Relaxed point defects in YAl2C2 (P63/mmc)

Each is one defect in a periodic cell, named by the atoms that it adds and removes. Nearby atoms may have rearranged, and its site needn't be the most stable one. Unless it was free, the lattice is the bulk crystal's, which may come from another functional.

One interstitial He atom (Al32C32HeY16), relaxed in r2SCAN with the lattice free:
81
Lattice="3.4307 5.9421 0 3.4307 -5.9421 0 0 0 -27.2285" pbc="T T T"
Al 3.432 -3.969 -26.372
Al 1.71 -0.988 -26.372
Al 5.153 -0.988 -26.372
Al 3.432 1.98 -26.371
C 3.432 -1.982 -25.913
C 1.717 0.99 -25.914
C 5.146 0.99 -25.914
C 3.432 3.959 -25.914
Y 1.726 -2.966 -24.024
Y 5.137 -2.966 -24.024
Y 0.001 -0.001 -23.968
Y 3.432 -0.012 -24.024
C 3.432 1.98 -22.675
C 3.432 -3.959 -22.603
C 1.719 -0.993 -22.603
C 5.144 -0.993 -22.603
Al 3.432 -1.982 -21.71
Al 1.784 1.029 -21.72
Al 5.079 1.029 -21.72
Al 3.432 3.882 -21.72
He 0.001 -0.001 -20.41
Al 3.432 -1.982 -19.11
Al 1.784 1.029 -19.1
Al 5.079 1.029 -19.1
Al 3.432 3.882 -19.1
C 3.432 -3.959 -18.216
C 1.719 -0.993 -18.216
C 5.144 -0.993 -18.216
C 3.432 1.98 -18.145
Y 0.001 -0.001 -16.852
Y 1.726 -2.966 -16.795
Y 5.137 -2.966 -16.795
Y 3.432 -0.012 -16.795
C 3.432 -1.982 -14.907
C 1.717 0.99 -14.905
C 5.146 0.99 -14.905
C 3.432 3.959 -14.905
Al 3.432 -3.969 -14.448
Al 1.71 -0.988 -14.448
Al 5.153 -0.988 -14.448
Al 3.432 1.98 -14.449
Al 3.432 -1.982 -12.752
Al 1.717 0.99 -12.748
Al 5.146 0.99 -12.748
Al 3.432 3.96 -12.748
C 3.432 -3.962 -12.291
C 1.716 -0.991 -12.291
C 5.147 -0.991 -12.291
C 3.432 1.98 -12.291
Y 1.717 -2.972 -10.386
Y 0.001 -0.001 -10.386
Y 3.432 -0.001 -10.386
Y 1.716 2.97 -10.386
C 3.432 -1.982 -9.002
C 1.716 0.989 -9.003
C 5.147 0.989 -9.003
C 3.432 3.96 -9.003
Al 3.432 -3.962 -8.094
Al 1.716 -0.991 -8.094
Al 5.147 -0.991 -8.094
Al 3.432 1.98 -8.094
Al 3.432 -3.962 -5.498
Al 1.716 -0.991 -5.498
Al 5.147 -0.991 -5.498
Al 3.432 1.98 -5.498
C 3.432 -1.982 -4.589
C 1.716 0.989 -4.588
C 5.147 0.989 -4.588
C 3.432 3.96 -4.588
Y 1.716 -2.972 -3.205
Y 0.001 -0.001 -3.205
Y 3.432 -0.001 -3.205
Y 1.716 2.97 -3.205
C 3.432 -3.962 -1.3
C 1.716 -0.991 -1.3
C 5.147 -0.991 -1.3
C 3.432 1.98 -1.301
Al 3.432 -1.982 -0.839
Al 1.717 0.99 -0.843
Al 5.146 0.99 -0.843
Al 3.432 3.96 -0.843
